Relaxed surfaces of C2SO7 (P21)

Miller indices refer to the conventional cell with roughly a = 4.5 Å, b = 4.5 Å, c = 13.7 Å, beta = 98.3°. A slab's termination, or an adsorbate's site, needn't be the most stable one. Unless it was free, the lattice is the bulk crystal's, which may come from another functional.

A (102) slab (12 C, 42 O and 6 S atoms), relaxed in r2SCAN+rVV10:
60
Lattice="4.5226 0 0 0 17.544 0 0 0 25.1075" pbc="T T F"
O 0.945 16.835 6.639
O 1.412 2.412 7.273
C 0.138 17.348 7.295
O 3.841 0.31 7.944
S 1.933 3.497 8.031
O 1.242 4.743 8.053
O 0.838 7.794 8.49
O 3.186 3.37 8.694
O 1.605 10.841 8.836
C 4.487 7.193 8.958
O 1.015 13.97 9.029
O 3.606 6.585 9.41
C 2.402 10.209 9.39
O 1.6 17.016 9.721
O 3.207 9.574 9.94
S 4.414 13.877 9.895
O 3.822 12.61 10.173
O 0.938 2.462 10.296
C 2.427 17.466 10.392
O 3.837 15.05 10.46
C 0.125 2.906 11.003
O 3.257 0.375 11.072
O 1.546 5.273 11.066
O 1.363 7.674 11.559
O 3.841 3.341 11.706
S 2.064 6.439 11.692
O 0.9 10.673 11.935
O 1.438 13.744 12.1
O 3.28 6.39 12.425
C 0.039 10.114 12.472
C 2.3 13.178 12.636
O 1.019 16.902 12.683
O 3.699 9.548 13.007
O 3.161 12.618 13.172
O 1.58 2.407 13.402
S 4.325 16.852 13.416
O 3.624 15.618 13.549
O 3.808 0.475 14.042
O 0.995 5.372 14.035
C 2.386 2.841 14.105
O 1.576 8.241 14.648
C 0.165 5.825 14.715
O 3.199 3.285 14.812
O 1.56 10.681 14.935
S 2.152 9.414 15.213
O 0.946 13.717 15.167
O 3.861 6.276 15.386
C 0.141 13.082 15.718
O 1.344 16.707 15.698
O 3.276 9.321 16.078
C 2.226 16.098 16.15
O 3.867 12.45 16.271
O 0.925 2.377 16.414
O 3.099 15.498 16.617
O 3.503 1.005 17.055
S 4.195 2.25 17.076
O 1.58 5.437 17.163
O 3.674 3.336 17.835
C 2.399 5.944 17.812
O 3.207 6.456 18.469
